Relaxed structures: Fm-3m Cu(100) on P4/nmm ThOTe(001)

5 cells of Cu(100) on 2 of ThOTe(001), with [031] along [110]; the film is strained by +3.5% and +3.5% in the plane and −5.3% along its normal. The learned potential PET-MAD placed the film on the substrate, for up to three pairs of terminations. DFT then relaxed up to 6 Å on each side of the interface, with the rest of the substrate held and the rest of the film rigid, and the same atoms of each slab alone.

The interface (Cu35O12Te12Th12), relaxed in r2SCAN+rVV10:
71
Lattice="4.1307 4.1307 0 -4.1307 4.1307 0 0 0 48" pbc="T T F"
Te -2.068 4.131 7.457
Te 2.063 4.131 7.457
Th -0.004 2.065 9.008
Th -0.004 6.196 9.008
O 0 -0.001 10.249
O 0 4.13 10.249
O -2.066 2.066 10.251
O 2.065 2.066 10.251
Th -2.068 4.132 11.518
Th 2.063 4.132 11.518
Te 0 2.065 12.986
Te 0 6.196 12.986
Te -2.065 4.131 15.114
Te 2.065 4.131 15.114
Th 0 2.065 16.602
Th 0 6.196 16.602
O 0 0 17.883
O -2.065 2.065 17.883
O 2.065 2.065 17.883
O 0 4.131 17.883
Th -2.065 4.131 19.164
Th 2.065 4.131 19.164
Te 0 2.065 20.652
Te 0 6.196 20.652
Te -2.065 4.131 22.78
Te 2.065 4.131 22.78
Th 0.001 2.065 24.204
Th 0 6.196 24.204
O -2.055 2.068 25.534
O 2.058 2.061 25.534
O -0.002 4.139 25.535
O 0.005 8.252 25.534
Th 2.067 4.13 26.737
Th -2.064 4.13 26.781
Te 0.004 2.063 28.32
Te 0.002 6.197 28.32
Cu 1.295 1.642 30.575
Cu -1.255 2.471 30.581
Cu -0.392 4.913 30.577
Cu 0.436 7.462 30.58
Cu 2.087 4.123 30.652
Cu -2.044 4.124 32.227
Cu -0.384 0.825 32.268
Cu 0.428 3.289 32.267
Cu 1.253 5.78 32.268
Cu -1.212 6.593 32.267
Cu 1.265 1.643 33.939
Cu -1.222 2.472 33.938
Cu -0.393 4.944 33.939
Cu 0.436 7.431 33.938
Cu 2.087 4.122 33.955
Cu -0.391 0.818 35.616
Cu 0.435 3.296 35.616
Cu -2.044 4.122 35.616
Cu 1.261 5.774 35.616
Cu -1.218 6.601 35.616
Cu 1.26 1.644 37.274
Cu -1.218 2.47 37.274
Cu 2.087 4.122 37.274
Cu -0.392 4.948 37.274
Cu 0.434 7.427 37.274
Cu -0.393 0.816 38.968
Cu 0.433 3.295 38.968
Cu -2.045 4.121 38.968
Cu 1.259 5.773 38.968
Cu -1.219 6.599 38.968
Cu 1.26 1.642 40.596
Cu -1.219 2.468 40.596
Cu 2.086 4.12 40.596
Cu -0.393 4.946 40.596
Cu 0.434 7.425 40.596

The strained slab of Fm-3m Cu(100) alone (Cu35), relaxed in r2SCAN+rVV10:
35
Lattice="4.1307 4.1307 0 -4.1307 4.1307 0 0 0 23.04" pbc="T T F"
Cu 1.264 1.644 6.517
Cu -1.215 2.468 6.519
Cu 2.091 4.121 6.518
Cu -0.388 4.946 6.518
Cu 0.438 7.424 6.518
Cu -0.387 0.816 8.149
Cu 0.438 3.295 8.149
Cu -2.041 4.122 8.148
Cu 1.263 5.773 8.149
Cu -1.214 6.599 8.149
Cu 1.264 1.643 9.838
Cu -1.214 2.469 9.837
Cu 2.091 4.121 9.837
Cu -0.388 4.947 9.838
Cu 0.438 7.425 9.838
Cu -0.388 0.816 11.521
Cu 0.438 3.295 11.521
Cu -2.04 4.121 11.521
Cu 1.264 5.773 11.521
Cu -1.214 6.599 11.521
Cu 1.264 1.643 13.179
Cu -1.215 2.469 13.179
Cu 2.09 4.121 13.179
Cu -0.389 4.947 13.179
Cu 0.438 7.426 13.179
Cu -0.39 0.815 14.873
Cu 0.436 3.294 14.873
Cu -2.042 4.12 14.873
Cu 1.263 5.772 14.873
Cu -1.216 6.598 14.873
Cu 1.263 1.641 16.5
Cu -1.215 2.467 16.5
Cu 2.089 4.119 16.5
Cu -0.389 4.945 16.5
Cu 0.437 7.424 16.5
